Relaxed structures: amorphous SiO2/HfO2 with an oxide layer of 75% Sn and 25% Po

Each slab has the added oxide between SiO2 below and HfO2 above. Learned potentials melted, quenched and relaxed it. DFT then relaxed only its middle, for up to 12 steps.

A slab (Hf24O112Po2Si24Sn6), relaxed in r2SCAN:
168
Lattice="10.5 0 0 0 10.5 0 0 0 29" pbc="T T F"
O 6.755 5.609 5.103
O 3.919 6.022 5.093
O 9.316 6.219 5.11
O 10.026 8.776 5.109
O 8.464 3.611 5.277
O 1.366 6.71 5.275
O 8.96 0.891 5.492
Si 8.218 5.173 5.676
Si 10.4 7.28 5.677
O 2.693 2.35 5.79
O 5.055 3.831 5.844
Si 5.292 5.45 5.776
O 0.951 0.298 5.957
Si 9.948 10.167 5.959
Si 2.692 6.386 6.127
Si 8.991 2.382 6.196
O 4.995 1.237 6.484
Si 4.161 2.634 6.461
O 0.071 2.704 6.468
Si 1.38 1.749 6.555
O 3.12 7.67 7.021
O 5.401 6.365 7.143
O 5.299 9.043 7.095
O 2.547 5.173 7.22
O 8.339 5.241 7.295
O 10.437 7.407 7.308
O 8.08 2.36 7.55
O 9.418 9.768 7.458
Si 5.199 0.071 7.61
Si 4.609 7.704 7.678
O 3.86 3.095 7.983
O 1.715 1.569 8.118
O 6.625 0.3 8.318
Si 9.597 8.398 8.307
Si 3.162 4.442 8.548
O 3.906 0.121 8.589
O 8.208 7.57 8.577
Si 8.342 5.941 8.736
Si 7.559 1.512 8.829
O 4.708 7.947 9.249
Si 2.843 1.144 9.291
O 4.352 5.204 9.322
O 9.733 5.422 9.407
O 1.806 4.296 9.489
O 7.066 5.354 9.546
O 6.476 2.381 9.658
O 10.252 8.845 9.699
O 8.772 0.993 9.758
O 3.79 2.091 10.274
Si 0.414 4.729 10.328
Si 5.659 5.237 10.315
Sn 10.416 0.18 10.395
O 1.827 0.512 10.389
Si 5.311 2.437 10.783
Si 4.489 7.728 10.825
O 3.015 7.185 10.988
O 10.337 3.466 11.178
O 5.574 6.573 11.234
O 5.448 3.971 11.283
O 0.787 5.927 11.351
O 4.963 8.986 11.729
O 5.606 1.474 12.029
Si 1.81 6.97 12.031
O 1.187 8.463 12.121
Po 6.986 8.805 12.211
O 10.202 0.068 12.34
O 8.02 2.202 12.531
O 8.479 5.322 12.698
O 9.224 8.216 12.928
Sn 9.304 3.557 13.025
Si 0.075 9.144 13.038
Si 6.762 1.466 13.175
O 7.077 10.375 13.43
O 2.245 6.471 13.464
Po 2.26 2.077 13.671
O 6.834 7.546 13.721
O 3.207 3.825 13.789
O 0.535 3.607 13.922
Sn 8.842 6.618 14.068
O 3.782 0.957 14.223
O 6.301 2.022 14.635
O 0.534 9.129 14.556
Sn 1.832 5.083 14.794
O 8.569 3.466 15.159
O 10.429 6.002 15.173
O 0.363 1.048 15.283
O 5.786 5.626 15.395
O 5.277 9.244 15.426
Hf 5.078 0.665 15.82
Sn 6.135 7.531 15.798
O 1.815 3.251 15.912
Hf 6.491 3.899 15.9
O 8.119 6.948 15.862
Si 0.115 10.025 15.869
O 2.906 5.991 16.178
O 9.029 9.801 16.175
Hf 10.125 2.633 16.353
O 3.357 0.84 16.712
O 4.887 3.012 16.698
O 1.063 9.603 17.128
Hf 9.54 6.218 17.196
O 10.377 4.334 17.446
O 6.325 0.637 17.544
Sn 2.988 2.904 17.516
O 7.441 4.617 17.475
O 9.071 1.528 17.626
Si 2.545 6.228 17.732
O 0.981 6.883 17.737
O 6.469 8.234 17.677
O 1.142 1.702 17.942
Hf 8.086 9.878 17.925
O 9.148 8.024 18.113
Hf 2.458 0.026 18.333
O 2.427 4.693 18.406
O 3.72 7.089 18.45
O 3.633 1.8 19.052
O 4.17 9.758 19.092
O 9.227 5.792 19.222
Hf 5.476 1.038 19.422
Hf 5.322 8.022 19.358
Hf 0.136 8.184 19.447
O 9.358 10.116 19.427
Hf 10.153 1.544 19.464
Hf 0.447 4.62 19.498
Hf 7.552 4.556 19.453
O 9.19 3.266 19.71
O 6.51 2.788 19.863
O 6.504 6.329 19.913
O 1.367 9.755 19.884
O 6.594 9.796 19.878
O 1.199 2.851 20.058
O 1.187 6.468 20.071
O 0.025 1.115 21.595
O 5.274 1.11 21.597
O 0.028 4.617 21.596
O 5.278 4.611 21.598
O 0.032 8.109 21.598
O 5.28 8.116 21.6
O 2.55 1.11 21.791
O 7.799 1.112 21.794
O 2.553 4.611 21.793
O 7.803 4.612 21.792
O 2.558 8.11 21.791
O 7.805 8.109 21.793
Hf 1.435 2.861 22.078
Hf 6.685 2.862 22.081
Hf 1.437 6.362 22.082
Hf 6.689 6.361 22.082
Hf 1.438 9.859 22.078
Hf 6.686 9.86 22.082
Hf 4.021 1.109 23.18
Hf 9.27 1.111 23.179
Hf 4.021 4.608 23.181
Hf 9.273 4.611 23.181
Hf 4.024 8.11 23.183
Hf 9.274 8.11 23.182
O 0.062 2.863 23.547
O 5.312 2.86 23.55
O 0.065 9.863 23.546
O 2.872 2.858 23.607
O 8.122 2.863 23.608
O 0.066 6.361 23.553
O 2.874 6.361 23.611
O 5.315 6.358 23.551
O 8.125 6.36 23.61
O 2.873 9.859 23.607
O 5.315 9.862 23.555
O 8.124 9.859 23.608

A slab (Hf24O112Po2Si24Sn6), relaxed in r2SCAN:
168
Lattice="10.5 0 0 0 10.5 0 0 0 30" pbc="T T F"
O 10.116 6.56 5.54
O 10.09 9.16 5.471
O 9.346 1.275 5.555
O 9.196 4.045 5.686
O 2.081 8.043 5.78
Si 0.441 7.893 6.052
O 7.469 5.895 6.221
Si 9.2 10.285 6.247
Si 9.087 5.543 6.332
O 7.614 9.796 6.343
O 4.703 9.292 6.37
O 5.853 1.203 6.537
Si 9.341 2.633 6.476
O 4.55 5.86 6.527
Si 3.198 8.731 6.852
Si 6.062 10.117 6.882
O 5.995 3.833 6.998
Si 6.083 5.442 6.994
O 0.166 2.857 7.378
O 2.293 9.936 7.447
Si 6.465 2.39 7.48
O 8.076 2.392 7.455
Si 3.392 6.002 7.728
O 0.282 7.858 7.694
O 10.027 10.475 7.652
O 1.754 5.787 7.795
O 9.614 5.577 7.908
O 3.493 7.612 8.005
Si 1.002 10.329 8.346
O 6.267 6.156 8.437
Si 0.398 6.431 8.504
O 6.15 9.936 8.499
O 3.85 4.76 8.698
O 1.461 1.271 8.927
Si 0.568 2.601 8.92
O 6.029 2.026 8.998
O 1.417 3.813 9.543
O 0.926 9.367 9.621
Si 6.217 0.565 9.69
O 9.749 2.294 9.838
Si 2.989 4.056 9.911
Si 6.281 6.368 10.036
O 0.572 6.575 10.083
O 7.732 0.497 10.302
O 3.521 2.593 10.326
O 4.849 6.898 10.61
O 7.381 7.457 10.576
O 4.978 0.437 10.733
Si 9.044 1.269 10.875
O 6.559 4.972 10.876
O 3.032 5.159 11.085
Si 1.038 9.86 11.139
O 2.386 0.224 11.343
Si 3.663 1.265 11.277
O 10.188 0.243 11.461
Si 0.49 6.871 11.705
Si 3.965 6.279 11.829
O 9.429 6.748 12.039
O 0.888 8.473 11.989
O 8.534 2.115 12.147
Si 7.983 7.407 12.103
Si 6.353 5.045 12.509
O 1.279 5.868 12.653
O 3.495 7.506 12.749
O 3.779 1.887 12.752
O 4.778 5.275 12.84
O 8.049 8.877 12.807
O 7.093 6.4 13.008
O 6.805 3.709 13.248
Si 7.421 2.219 13.304
O 6.347 1.054 13.357
Po 2.003 4.209 13.972
Po 9.497 9.45 14.148
O 3.783 9.795 14.075
Si 3.414 8.238 14.239
O 0.686 2.662 14.308
Sn 4.61 1.034 14.361
O 8.261 2.149 14.709
O 1.9 8.063 14.779
O 0.298 5.095 14.856
O 9.726 7.725 14.953
Sn 9.664 3.504 15.314
O 4.484 7.533 15.271
O 3.69 2.548 15.385
O 8.357 4.951 15.627
O 2.495 5.249 15.719
O 8.366 10.028 15.657
Hf 0.769 6.817 15.901
O 5.66 0.929 16.138
Hf 7.687 1.173 16.59
O 5.322 4.841 16.557
Sn 3.95 6.247 16.655
O 9.475 2.398 16.933
Hf 4.722 2.701 17.083
O 6.691 2.897 17.16
Sn 7.258 4.836 17.186
O 2.296 7.259 17.294
O 10.119 6.897 17.537
O 8.171 0.991 18.52
O 3.909 1.432 18.494
O 7.199 6.327 18.52
O 3.81 4 18.585
O 4.429 6.628 18.655
O 0.864 1.369 18.846
O 8.272 4.082 18.775
O 0.805 3.905 18.894
O 7.761 8.915 18.897
O 0.834 9.03 18.916
O 4.383 9.164 18.929
Hf 9.608 2.514 19.047
Sn 9.554 8.005 19.024
Hf 2.657 8.05 19.117
Sn 2.424 2.615 19.285
Hf 6.013 7.886 19.309
O 2.324 6.426 20.211
Hf 7.76 0.072 20.337
Hf 4.378 0.205 20.341
Hf 4.342 5.152 20.3
O 9.533 6.408 20.253
Hf 0.797 0.022 20.411
O 6.087 1.149 20.363
Hf 0.692 5.196 20.424
Hf 7.706 5.184 20.369
O 9.522 1.192 20.625
O 2.583 1.21 20.743
O 5.993 4.025 20.716
O 5.98 6.514 20.73
O 2.536 9.202 20.838
O 9.56 9.162 20.79
O 9.517 3.906 20.862
O 2.568 3.97 20.87
O 6.07 9.189 20.869
O 0.776 5.081 22.488
O 4.292 5.078 22.489
O 7.781 5.084 22.49
O 0.781 10.334 22.49
O 4.293 10.329 22.495
O 7.793 10.333 22.492
O 0.782 2.558 22.681
O 4.285 2.552 22.679
O 7.782 2.557 22.683
O 0.787 7.808 22.677
O 4.29 7.805 22.682
O 7.788 7.806 22.688
Hf 2.533 3.671 22.968
Hf 6.034 3.675 22.973
Hf 9.531 3.676 22.971
Hf 2.538 8.924 22.974
Hf 6.041 8.924 22.977
Hf 9.538 8.928 22.974
Hf 0.782 1.091 24.073
Hf 4.286 1.09 24.074
Hf 7.785 1.09 24.074
Hf 0.784 6.341 24.067
Hf 4.287 6.338 24.071
Hf 7.787 6.338 24.075
O 2.534 5.048 24.433
O 6.036 5.049 24.447
O 9.531 5.05 24.443
O 2.535 10.299 24.441
O 6.041 10.3 24.445
O 9.538 10.3 24.448
O 2.534 2.24 24.499
O 6.031 2.241 24.503
O 9.533 2.242 24.501
O 2.535 7.488 24.499
O 6.035 7.49 24.504
O 9.54 7.491 24.501

A slab (Hf24O112Po2Si24Sn6), relaxed in r2SCAN:
168
Lattice="10.5 0 0 0 10.5 0 0 0 29" pbc="T T F"
O 8.869 8.301 5.069
O 10.175 5.834 5.19
O 0.759 0.532 5.327
O 6.502 7.397 5.316
O 6.655 10.052 5.319
O 0.396 3.266 5.372
O 6.299 2.237 5.456
O 8.28 4 5.471
O 0.887 8.255 5.631
Si 7.415 8.677 5.714
Si 10.03 7.358 5.757
Si 9.808 4.388 5.865
O 5.803 4.938 5.868
Si 6.811 3.659 6.062
Si 0.844 1.93 6.177
Si 6.358 0.833 6.3
Si 0.954 9.727 6.312
Si 6.037 6.415 6.512
O 2.39 1.992 6.74
O 4.859 0.7 7.016
O 2.43 9.941 6.98
O 7.738 0.859 7.199
O 4.779 7.23 7.153
O 9.678 7.114 7.32
O 10.159 9.803 7.334
O 10.222 1.77 7.377
O 7.6 8.695 7.356
Si 3.263 0.778 7.451
O 9.866 4.404 7.48
O 6.827 3.411 7.659
O 7.197 6.24 7.67
Si 9.21 0.554 7.846
Si 8.287 7.394 8.088
O 2.878 5.903 8.221
O 4.265 3.652 8.478
Si 3.914 7.117 8.496
Si 5.824 3.336 8.897
O 3.089 0.87 9.037
O 1.605 3.855 9.037
Si 10.486 4.135 8.97
Si 3.056 4.573 9.13
O 2.828 8.181 9.143
O 9.27 0.461 9.447
O 5.835 1.878 9.607
O 8.364 7.675 9.648
O 5.004 6.831 9.671
O 9.77 2.931 9.78
O 6.492 4.39 9.908
O 10.122 5.357 9.979
O 0.259 8.637 10.157
Si 10.007 1.504 10.474
Si 1.841 8.338 10.453
Si 2.635 0.757 10.57
O 1.127 1.364 10.747
O 3.528 5.032 10.665
Si 9.343 8.17 10.83
Si 4.611 6.228 11.143
O 2.479 9.724 11.101
Si 5.586 1.595 11.194
O 3.971 1.286 11.38
Si 6.725 4.326 11.508
O 6.533 0.343 11.618
Si 9.707 5.298 11.568
O 1.806 7.179 11.553
O 8.663 9.303 11.728
O 9.118 1.357 11.81
O 8.283 4.561 11.848
O 9.49 6.907 11.862
O 6.084 2.914 11.988
O 5.791 5.543 12.029
O 4.266 7.538 12.026
Si 8.054 0.196 12.3
O 0.374 4.787 12.576
Po 4.18 9.248 13.089
Po 1.027 7.069 13.581
O 2.585 2.042 13.755
O 7.941 0.198 13.872
O 2.314 8.741 13.918
Hf 1.702 3.756 14.018
O 5.219 1.076 14.164
O 2.367 5.759 14.215
O 5.524 8.478 14.31
O 7.245 3.149 14.511
Sn 6.95 1.293 15.22
Hf 3.803 1.735 15.318
O 0.405 3.261 15.267
O 9.111 5.741 15.296
O 3.321 3.823 15.45
Sn 7.472 4.702 15.612
O 0.583 7.569 15.794
O 3.631 10.211 15.85
O 0.826 0.47 15.853
O 5.926 5.92 16.027
Hf 1.751 9.281 16.058
O 3.5 7.56 16.195
Sn 5.132 8.799 16.224
Sn 3.708 5.574 16.397
O 8.498 1.372 16.5
O 5.322 2.268 16.639
O 6.488 10.251 16.643
Hf 10.498 2.04 16.818
Sn 10.259 5.987 16.941
O 1.782 5.381 17.319
O 9.831 4.024 17.513
O 7.268 4.102 17.53
O 5.558 7.84 17.901
O 1.827 9.473 17.942
O 1.577 2.206 18.093
O 4.703 4.921 18.07
O 8.521 6.412 18.055
O 8.737 9.113 18.202
Hf 7.89 0.374 18.257
Hf 6.55 5.942 18.377
Hf 5.442 2.994 18.496
O 9.506 1.647 18.734
O 0.317 6.955 18.918
O 7.055 2.041 19.114
Hf 8.709 3.489 19.119
O 4.084 1.761 19.234
Sn 1.709 5.44 19.381
O 3.005 6.969 19.464
Hf 8.938 7.832 19.599
Hf 1.775 8.533 19.585
Hf 5.311 8.567 19.738
Hf 2.334 2.157 19.826
O 6.931 4.513 19.881
O 6.911 7.259 19.938
O 6.712 9.885 19.86
O 3.029 4.065 19.977
O 0.023 4.349 20.022
O 3.514 9.535 20.063
O 10.437 9.182 20.16
O 1.684 0.7 21.652
O 5.187 0.695 21.652
O 8.692 0.699 21.656
O 5.19 5.946 21.661
O 8.695 5.948 21.66
O 1.688 5.951 21.664
O 5.187 3.419 21.85
O 5.192 8.668 21.846
O 8.696 8.671 21.85
O 1.691 3.423 21.86
O 8.692 3.422 21.855
O 1.692 8.67 21.852
Hf 3.44 4.537 22.148
Hf 6.94 4.536 22.141
Hf 10.442 4.54 22.148
Hf 3.442 9.785 22.132
Hf 6.943 9.786 22.135
Hf 10.443 9.79 22.138
Hf 1.689 1.948 23.242
Hf 5.188 1.948 23.237
Hf 8.69 1.95 23.242
Hf 1.692 7.204 23.247
Hf 5.193 7.202 23.242
Hf 8.694 7.202 23.243
O 3.438 0.654 23.603
O 6.939 0.655 23.608
O 10.44 0.657 23.613
O 3.442 5.909 23.618
O 6.945 5.906 23.613
O 10.441 5.91 23.622
O 3.441 3.096 23.675
O 6.936 3.096 23.665
O 10.439 3.099 23.674
O 6.943 8.348 23.663
O 3.445 8.351 23.665
O 10.443 8.353 23.67

A slab (Hf24O112Po2Si24Sn6), relaxed in r2SCAN:
168
Lattice="10.5 0 0 0 10.5 0 0 0 29" pbc="T T F"
O 4.819 0.511 5.14
O 2.461 5.691 5.303
O 5.513 8.206 5.291
O 7.657 6.452 5.445
O 1.726 8.403 5.406
O 7.354 10.024 5.407
O 10.147 10.12 5.38
O 2.208 0.648 5.468
O 3.628 3.132 5.494
O 5.112 5.533 5.48
O 10.402 6.494 5.673
Si 5.764 9.775 5.735
Si 3.611 1.467 5.816
Si 3.704 4.766 5.906
Si 6.106 6.777 5.883
Si 1.471 6.856 5.941
Si 1.202 9.896 5.886
Si 8.765 9.824 6.224
Si 8.962 6.721 6.415
O 8.879 8.307 6.82
O 5.441 9.821 7.342
O 8.666 0.412 7.414
O 3.866 1.414 7.417
O 3.632 4.993 7.527
O 1.766 6.825 7.55
O 6.324 6.992 7.489
O 1.096 9.805 7.49
O 8.414 3.063 7.561
O 8.94 5.704 7.695
Si 5.03 0.634 8.233
Si 7.987 1.631 8.211
O 6.371 1.542 8.284
O 0.961 1.605 8.406
Si 3.048 6.274 8.371
Si 8.961 4.293 8.492
O 4.09 7.516 8.57
Si 1.021 0.062 8.9
O 0.04 3.918 8.852
Si 5.652 7.167 8.925
Si 0.997 2.799 9.489
O 4.784 0.197 9.727
O 2.538 3.191 9.713
O 7.853 4.332 9.744
O 8.463 1.62 9.752
O 5.665 5.779 9.767
O 6.511 8.198 9.835
O 2.638 5.868 9.855
O 2.28 10.309 9.864
O 10.261 10.284 9.914
O 5.227 3.291 10.238
Si 6.361 4.486 10.463
Si 9.632 1.077 10.706
Si 3.572 0.127 10.767
O 0.318 2.198 10.848
Si 3.719 3.086 10.827
O 8.165 6.652 11.259
Si 7.094 7.895 11.331
O 3.549 1.599 11.499
Si 2.59 5.683 11.453
O 1.023 5.402 11.727
O 3.819 9.418 11.754
O 3.42 4.314 11.871
O 8.018 9.09 11.872
O 6.422 4.651 12.078
O 9.031 0.894 12.187
Sn 9.76 6.042 12.188
O 3.251 6.923 12.236
O 5.802 7.672 12.292
Si 4.269 8.137 12.649
O 9.154 4.221 12.682
Si 8.038 10.317 12.913
O 6.463 0.21 13.076
O 10.431 7.498 13.3
Sn 5.801 4.348 13.909
O 7.197 2.695 14.015
O 4.148 8.642 14.149
O 8.733 10.102 14.343
Po 9.004 3.516 14.503
O 4.692 2.78 14.568
Sn 5.859 1.141 14.669
O 4.836 5.805 14.704
Si 0.28 7.038 14.823
O 10.065 5.543 14.995
O 7.58 4.9 15.121
O 1.837 7.127 15.198
O 4.154 0.531 15.609
O 2.564 4.232 15.685
Po 2.907 9.332 15.729
O 9.786 7.888 15.814
O 1.55 1.294 16.058
Sn 3.389 5.992 16.12
O 6.931 0.647 16.24
Hf 3.143 2.441 16.168
O 7.232 7.941 16.24
Sn 8.393 9.62 16.219
Hf 8.483 6.336 16.331
O 3.97 7.887 16.683
O 9.835 10.215 17.429
O 4.74 2.578 17.663
O 9.788 5.745 17.718
O 4.828 5.812 17.7
O 2.179 5.851 17.839
O 2.302 9.917 17.806
O 10.129 2.751 17.886
Hf 0.842 0.964 18.032
O 2.172 2.764 18.023
O 7.302 6.037 17.993
O 7.286 2.784 18.056
O 7.455 9.597 18.126
O 4.999 9.705 18.086
Hf 6.017 7.928 18.159
Hf 6.12 0.897 18.32
Sn 6.016 4.326 18.442
Hf 0.752 4.414 18.362
Hf 8.771 2.664 19.525
Hf 3.3 6.187 19.516
O 9.766 7.914 19.509
Hf 3.404 9.566 19.484
Hf 3.458 2.589 19.59
Hf 8.735 6.214 19.58
O 4.597 7.748 19.562
Hf 8.875 9.652 19.576
O 9.916 0.911 19.681
O 4.632 0.971 19.738
O 4.531 4.339 19.79
O 2.058 0.896 19.893
O 7.353 0.942 19.941
O 9.863 4.425 19.859
O 7.223 7.811 19.924
O 1.996 4.422 20.001
O 7.32 4.423 20.018
O 2.179 7.902 19.996
O 3.197 2.645 21.627
O 8.45 2.645 21.645
O 3.193 6.143 21.627
O 8.445 6.148 21.645
O 3.199 9.658 21.628
O 8.454 9.655 21.645
O 0.668 2.645 21.832
O 5.924 2.647 21.837
O 0.665 6.144 21.828
O 5.92 6.149 21.831
O 0.671 9.647 21.833
O 5.925 9.65 21.837
Hf 1.785 0.897 22.114
Hf 7.039 0.898 22.131
Hf 1.781 4.395 22.111
Hf 7.035 4.397 22.127
Hf 1.78 7.896 22.11
Hf 7.035 7.898 22.128
Hf 4.445 2.646 23.218
Hf 9.702 2.642 23.228
Hf 4.443 6.146 23.215
Hf 9.699 6.143 23.227
Hf 4.447 9.65 23.216
Hf 9.704 9.645 23.228
O 0.351 0.894 23.648
O 3.154 0.902 23.589
O 8.408 0.897 23.607
O 0.347 4.394 23.646
O 3.15 4.398 23.584
O 5.59 4.4 23.645
O 8.404 4.396 23.601
O 0.347 7.891 23.643
O 3.151 7.899 23.579
O 5.59 7.897 23.647
O 8.405 7.897 23.601
O 5.594 0.897 23.65

A slab (Hf24O112Po2Si24Sn6), relaxed in r2SCAN:
168
Lattice="10.5 0 0 0 10.5 0 0 0 29" pbc="T T F"
O 3.032 5.545 5.044
O 3.666 2.724 5.12
O 1.016 7.548 5.078
O 8.821 7.913 5.345
O 10.329 9.98 5.269
O 4.324 0.111 5.505
O 6.169 8.656 5.469
O 1.853 0.997 5.652
O 6.963 6.157 5.709
Si 2.386 6.914 5.726
O 3.54 8.05 5.706
Si 10.304 8.427 5.747
O 9.912 2.078 5.765
Si 3.625 4.202 5.81
Si 3.38 1.358 5.972
Si 7.364 7.682 6.012
Si 4.714 9.126 6.05
Si 0.332 0.782 6.087
O 7.902 3.769 6.197
O 5.187 4.408 6.178
O 10.488 4.592 6.489
Si 9.413 3.357 6.632
Si 6.7 4.818 6.555
O 2.556 3.998 7.034
O 1.871 6.428 7.209
Si 1.29 4.928 7.445
O 10.494 8.426 7.377
O 3.558 1.579 7.579
O 7.48 7.823 7.612
O 0.295 0.471 7.691
O 4.841 9.188 7.651
O 9.469 2.91 8.193
O 6.757 5.049 8.166
Si 10.331 9.633 8.466
O 8.73 9.864 8.713
O 4.723 3.605 8.793
Si 4.223 2.079 8.953
O 0.83 4.585 8.963
Si 7.77 8.584 9.018
Si 5.11 9.863 9.082
O 5.406 0.969 9.175
Si 5.8 4.654 9.39
Si 10.3 3.417 9.471
O 6.389 9.087 9.697
O 3.666 9.641 9.777
O 0.415 9.021 9.89
O 5.048 5.932 10.033
O 0.627 2.167 10.07
O 8.616 7.678 10.075
O 3.236 2.101 10.225
O 6.699 4.044 10.553
O 9.366 4.041 10.632
Si 9.995 8.018 10.903
Si 1.878 2.163 11.103
O 2.667 5.786 11.078
Si 4.185 6.141 11.382
O 0.108 6.626 11.386
Si 7.985 3.818 11.466
Sn 3.082 9.49 11.573
O 4.244 7.755 11.765
O 1.956 0.709 11.902
O 7.829 2.281 11.9
O 1.752 3.393 12.119
O 9.64 9.004 12.176
Sn 1.26 5.319 12.344
O 7.997 4.848 12.719
O 4.775 5.447 12.729
O 10.005 1.237 12.841
O 1.771 8.662 12.758
O 6.651 7.968 13.017
Si 8.419 1.362 13.074
O 4.264 10.023 13.107
Sn 0.612 10.194 13.262
O 7.585 10.498 13.253
O 10.421 4.8 13.761
Po 4.886 8.048 13.817
Sn 8.33 8.764 13.804
Si 8.912 5.424 13.926
O 9.134 7.008 14.02
O 4.22 2.669 14.097
O 2.402 5.59 14.169
O 8.194 2.178 14.448
Sn 4.268 4.598 14.493
Hf 3.773 0.873 14.78
O 1.785 0.383 14.877
O 9.921 9.67 14.881
O 5.49 5.977 15.318
O 8.368 5.03 15.411
O 5.024 9.692 15.386
O 7.162 8.226 15.701
Si 7.882 1.736 15.945
Po 1.259 5.054 15.961
O 7.243 0.261 16.192
O 3.178 4.306 16.271
Sn 7.212 6.259 16.422
Si 6.304 9.483 16.386
Hf 0.305 0.202 16.523
O 6.808 2.779 16.488
O 3.933 1.377 16.633
O 9.327 1.727 16.731
O 1.109 6.772 17.012
O 1.22 1.858 17.199
O 8.607 6.948 17.839
O 5.77 9.014 17.809
O 1.343 9.523 17.827
O 9.289 9.657 17.797
Hf 3.175 2.667 17.873
O 6.559 5.307 18.026
O 1.405 4.139 18.092
Hf 10.373 7.977 18.242
O 8.808 4.139 18.343
Hf 6.945 3.159 18.397
Hf 10.283 2.725 18.502
O 4.943 3.391 18.57
O 7.949 1.608 19.085
O 4.073 6.793 19.153
O 2.79 1.507 19.388
O 10.496 1.1 19.603
Hf 8.284 5.754 19.601
Hf 5.261 8.387 19.618
Hf 5.089 5.212 19.697
O 10.358 6.498 19.659
Hf 1.785 10.403 19.714
Hf 8.705 10.401 19.674
Hf 1.482 5.254 19.8
O 6.585 6.799 20.04
O 10.43 9.105 20.115
O 0.128 3.887 20.233
O 6.948 4.187 20.24
O 3.264 4.35 20.197
O 3.428 9.238 20.177
O 7.029 9.375 20.198
O 1.661 0.031 21.85
O 5.168 0.033 21.845
O 5.167 5.278 21.846
O 8.663 5.277 21.85
O 8.671 0.027 21.854
O 1.657 5.279 21.85
O 8.662 2.75 22.039
O 1.661 2.754 22.039
O 5.164 2.757 22.039
O 1.666 8.006 22.041
O 5.17 8.008 22.03
O 8.672 8.003 22.041
Hf 3.412 3.874 22.332
Hf 6.916 3.875 22.333
Hf 10.411 3.873 22.332
Hf 3.419 9.126 22.328
Hf 6.922 9.126 22.328
Hf 10.418 9.126 22.339
Hf 1.664 1.29 23.431
Hf 5.166 1.291 23.428
Hf 8.664 1.289 23.434
Hf 1.662 6.54 23.43
Hf 5.165 6.543 23.423
Hf 8.665 6.538 23.432
O 3.42 0.002 23.796
O 6.916 0.002 23.797
O 10.419 0.001 23.811
O 10.413 5.249 23.802
O 3.413 5.254 23.796
O 6.916 5.252 23.802
O 3.413 2.442 23.859
O 6.913 2.443 23.863
O 10.412 2.441 23.859
O 3.419 7.693 23.853
O 6.913 7.694 23.854
O 10.415 7.691 23.866
